Relaxed surfaces of MnGaN2 (I-42d)

Miller indices refer to the conventional cell with roughly a = 4.5 Å, c = 8.9 Å. A slab's termination, or an adsorbate's site, needn't be the most stable one. Unless it was free, the lattice is the bulk crystal's, which may come from another functional.

A (112) slab (12 Ga, 12 Mn and 24 N atoms), relaxed in r2SCAN with the first 16 atoms held:
48
Lattice="5.5671 0 0 0 6.359 0 0 0 27.8891" pbc="T T F"
N 1.554 0.008 12.322
N 4.337 1.582 12.322
N 1.61 3.186 12.318
N 4.393 4.763 12.318
Ga 2.499 1.597 12.975
Mn 5.275 3.183 12.982
Mn 2.491 4.766 12.982
Ga 5.282 6.352 12.975
N 5.223 0.007 14.907
N 2.44 1.583 14.907
N 5.167 3.187 14.911
N 2.384 4.762 14.911
Mn 3.321 0.003 15.571
Mn 0.538 1.587 15.571
Ga 3.329 3.172 15.564
Ga 0.545 4.777 15.564
N 2.557 1.685 7.405
N 5.298 3.306 7.417
N 2.397 4.71 7.444
N 5.368 6.253 7.352
Ga 3.464 0.002 7.78
Ga 0.669 1.597 7.764
Mn 3.433 3.205 7.822
Mn 0.643 4.761 7.837
N 3.466 3.154 9.716
N 0.665 4.743 9.696
N 3.537 0.037 9.792
N 0.57 1.625 9.794
Mn 1.593 0.035 10.372
Mn 4.377 1.564 10.427
Ga 1.591 3.174 10.38
Ga 4.407 4.772 10.383
N 3.248 0.02 17.499
N 0.465 1.572 17.499
N 3.301 3.163 17.483
N 0.518 4.789 17.483
Ga 4.194 1.598 18.118
Ga 1.41 6.354 18.119
Mn 1.445 3.182 18.17
Mn 4.228 4.771 18.168
N 4.23 1.672 20.099
N 1.446 6.28 20.099
N 1.443 3.151 20.368
N 4.226 4.802 20.362
Ga 5.172 3.222 20.454
Ga 2.388 4.731 20.454
Mn 5.189 0.123 20.766
Mn 2.407 1.469 20.767

A (101) slab (12 Ga, 12 Mn and 24 N atoms), relaxed in r2SCAN with the first 20 atoms held:
48
Lattice="5.5671 0 0 -1.66 8.2005 0 0 0 25.8321" pbc="T T F"
Ga 4.452 0.433 10.662
Ga 0.839 4.533 10.662
N 3.563 2.08 11.155
N -0.05 6.181 11.155
Mn 1.661 1.658 11.668
Mn 3.615 5.758 11.668
N 0.78 3.303 12.151
N 2.733 7.403 12.151
Mn 4.445 2.886 12.668
Mn 0.831 6.987 12.668
N 1.554 0.444 13.167
N 3.507 4.544 13.167
Ga 5.282 0.02 13.664
Ga 1.669 4.12 13.664
N 4.337 1.665 14.161
N 0.724 5.765 14.161
Ga 2.499 1.264 14.677
Ga 4.452 5.364 14.677
N 1.61 2.911 15.17
N 3.563 7.011 15.17
N -0.051 1.454 7.416
N 1.903 5.554 7.416
Mn 3.687 0.93 7.755
Mn 0.073 5.031 7.755
N 2.486 2.33 8.281
N -1.128 6.431 8.281
Mn 0.796 2.074 8.621
Mn 2.75 6.174 8.621
N -0.118 3.629 9.151
N 1.835 7.729 9.151
Ga 3.56 3.291 9.633
Ga -0.053 7.391 9.633
N 0.708 0.864 10.061
N 2.662 4.965 10.061
Mn -0.308 2.47 15.692
Mn 1.645 6.57 15.692
N 2.343 0.01 16.152
N 4.296 4.11 16.152
Mn 2.453 3.661 16.689
Mn -1.16 7.761 16.689
N 5.164 1.197 17.205
N 1.551 5.297 17.205
Ga 3.293 0.789 17.704
Ga -0.321 4.89 17.704
N 2.361 2.447 18.044
N -1.253 6.547 18.044
Ga 0.477 2.558 18.389
Ga 2.43 6.658 18.389

A (213) slab (28 Ga, 28 Mn and 56 N atoms), relaxed in r2SCAN with the first 44 atoms held:
112
Lattice="5.5671 0 0 -1.66 19.7674 0 0 0 25.7455" pbc="T T F"
Ga 1.375 2.738 10.686
Ga 3.329 12.622 10.686
N 3.27 5.993 10.888
N -0.344 15.876 10.888
Ga 4.159 4.287 11.106
Ga 0.545 14.171 11.106
N 0.486 7.514 11.301
N 2.44 17.398 11.301
Mn 1.368 5.815 11.528
Mn 3.321 15.699 11.528
N 3.214 9.061 11.725
N -0.4 18.945 11.725
Mn 4.151 7.344 11.943
Mn 0.538 17.227 11.943
N 4.044 0.697 12.137
N 0.43 10.581 12.137
Ga 1.375 8.875 12.351
Ga 3.329 18.759 12.351
N 1.316 2.246 12.553
N 3.27 12.13 12.553
Ga 2.205 0.54 12.772
Ga 4.159 10.424 12.772
N 4.1 3.767 12.966
N 0.486 13.651 12.966
Mn 4.981 2.068 13.193
Mn 1.368 11.952 13.193
N 1.26 5.314 13.39
N 3.214 15.198 13.39
Mn 2.198 3.597 13.608
Mn 4.151 13.481 13.608
N 4.044 6.834 13.803
N 0.43 16.718 13.803
Ga 4.989 5.129 14.017
Ga 1.375 15.012 14.017
N 1.316 8.383 14.219
N 3.27 18.267 14.219
Ga 2.205 6.677 14.437
Ga 4.159 16.561 14.437
N 2.146 0.021 14.632
N 4.1 9.904 14.632
Mn -0.586 8.206 14.859
Mn 1.368 18.089 14.859
N 4.874 1.568 15.056
N 1.26 11.451 15.056
N 2.18 2.185 7.376
N 4.133 12.069 7.376
Ga 3.517 0.828 7.578
Ga -0.096 10.712 7.578
Ga 0.328 1.935 7.812
Ga 2.282 11.818 7.812
N 5.008 3.712 7.896
N 1.395 13.595 7.896
Mn 3.128 3.504 8.225
N 2.168 5.057 8.21
Mn -0.486 13.388 8.225
N 4.122 14.94 8.21
N -0.388 6.497 8.526
N 1.566 16.381 8.526
Mn 0.421 4.939 8.652
Mn 2.374 14.822 8.652
Ga 3.289 6.484 8.985
N 2.409 8.238 9.007
Ga -0.325 16.368 8.985
N -1.204 18.122 9.007
N -0.562 9.629 9.203
N 1.392 19.512 9.203
Ga 0.5 7.974 9.403
Ga 2.454 17.857 9.403
N 0.518 1.241 9.696
N 2.472 11.125 9.696
Mn 3.268 9.49 9.885
Mn -0.346 19.374 9.885
N 3.192 2.969 10.034
N -0.422 12.853 10.034
Mn 4.116 1.186 10.252
Mn 0.502 11.07 10.252
N 0.418 4.414 10.433
N 2.371 14.297 10.433
Mn 2.239 9.737 15.308
Mn -1.375 19.62 15.308
N 2.122 3.124 15.523
N 4.075 13.008 15.523
Ga 3.031 1.409 15.641
Ga -0.582 11.293 15.641
N 4.858 4.565 15.867
N 1.244 14.449 15.867
Ga 0.275 2.931 16.13
Ga 2.228 12.815 16.13
N 2.235 6.192 16.348
N 4.189 16.075 16.348
Mn 3.078 4.47 16.561
Mn -0.536 14.353 16.561
Mn 0.359 5.87 16.912
Mn 2.312 15.754 16.912
N -0.565 7.65 16.985
N 1.388 17.534 16.985
Ga 3.155 7.628 17.108
Ga -0.459 17.512 17.108
N 2.24 9.206 17.442
N -1.373 19.09 17.442
Ga 0.391 9.151 17.503
Ga 2.345 19.035 17.503
N 3.114 0.914 17.602
N -0.5 10.797 17.602
N 0.144 2.456 17.991
N 2.098 12.34 17.991
Mn 1.228 0.921 18.231
N 3.211 3.914 18.168
Mn 3.181 10.804 18.231
N -0.402 13.798 18.168
Mn 4 2.38 18.404
Mn 0.387 12.263 18.404

A (111) slab (28 Ga, 28 Mn and 56 N atoms), relaxed in r2SCAN with the first 40 atoms held:
112
Lattice="6.359 0 0 0 19.0773 0 0 0 24.5015" pbc="T T F"
Mn 1.587 5.03 10.562
Ga 4.777 5.025 10.554
Ga 1.597 14.564 10.554
Mn 4.766 14.569 10.562
N 1.583 8.738 10.918
N 4.762 8.791 10.937
N 1.582 18.329 10.937
N 4.763 18.277 10.918
Mn 0.003 7.709 11.318
Ga 3.172 7.704 11.309
Mn 3.183 17.248 11.318
Ga 6.352 17.243 11.309
N 0.008 1.931 11.692
N 3.186 1.879 11.673
N 0.007 11.417 11.673
N 3.187 11.47 11.692
Ga 1.597 0.845 12.065
Mn 4.766 0.85 12.073
Mn 1.587 10.389 12.073
Ga 4.777 10.383 12.065
N 1.582 4.61 12.448
N 4.763 4.558 12.429
N 1.583 14.096 12.429
N 4.762 14.149 12.448
Mn 3.183 3.529 12.829
Ga 6.352 3.524 12.82
Mn 0.003 13.068 12.829
Ga 3.172 13.062 12.82
N 3.186 7.237 13.184
N 0.008 7.289 13.203
N 0.007 16.775 13.184
N 3.187 16.828 13.203
Ga 1.597 6.203 13.576
Mn 4.766 6.208 13.584
Mn 1.587 15.747 13.584
Ga 4.777 15.741 13.576
N 1.583 0.377 13.94
N 4.763 9.916 13.94
N 4.762 0.43 13.959
N 1.582 9.968 13.959
N 6.309 4.991 7.255
N 3.13 14.529 7.255
N 3.188 5.181 7.405
N 0.008 14.719 7.405
Mn 4.736 4.209 7.677
Mn 1.557 13.747 7.677
Ga 1.575 4.297 7.77
Ga 4.754 13.836 7.77
N 1.666 7.548 8.063
N 4.845 17.086 8.063
N 4.692 7.693 8.227
N 1.512 17.232 8.227
Ga 6.343 6.643 8.286
Ga 3.163 16.182 8.286
Mn 3.174 6.702 8.377
Mn 6.353 16.24 8.377
N 3.102 0.613 8.788
N 6.281 10.151 8.788
N 0.131 0.619 8.879
N 3.311 10.158 8.879
Ga 1.6 9.212 9.015
Ga 4.78 18.75 9.015
Mn 4.779 9.25 9.121
Mn 1.6 18.789 9.121
N 1.587 3.347 9.386
N 4.743 3.412 9.384
N 4.766 12.886 9.386
N 1.563 12.95 9.384
Ga 3.155 2.286 9.758
Mn 6.352 2.304 9.78
Mn 3.172 11.843 9.78
Ga 6.334 11.825 9.758
N 3.203 6.132 10.14
N 0.023 15.67 10.14
N 0.004 6.051 10.181
N 3.184 15.59 10.181
Ga 0.004 8.897 14.286
Ga 3.184 18.435 14.286
Mn 3.163 8.812 14.389
Mn 6.343 18.351 14.389
N 0.012 2.983 14.663
N 3.198 3.006 14.734
N 0.018 12.545 14.734
N 3.192 12.522 14.663
Mn 1.582 1.947 15.077
Ga 4.802 1.988 15.113
Ga 1.622 11.527 15.113
Mn 4.762 11.486 15.077
Ga 3.226 4.688 15.536
N 1.663 5.674 15.481
Ga 0.047 14.226 15.536
N 4.843 15.213 15.481
N 4.812 5.633 15.686
N 1.633 15.171 15.686
Mn 0.111 4.539 15.856
Mn 3.291 14.078 15.856
N 6.293 8.408 16.233
N 3.114 17.946 16.233
Ga 4.742 7.368 16.33
Ga 1.563 16.907 16.33
Mn 1.485 7.252 16.618
N 3.168 8.292 16.57
Mn 4.665 16.79 16.618
N 6.347 17.831 16.57
N 1.675 1.425 16.848
N 4.854 10.964 16.848
N 4.828 1.512 16.996
N 1.648 11.051 16.996
Ga 0.025 0.548 17.077
Ga 3.204 10.087 17.077
Mn 3.249 0.531 17.151
Mn 0.07 10.069 17.151
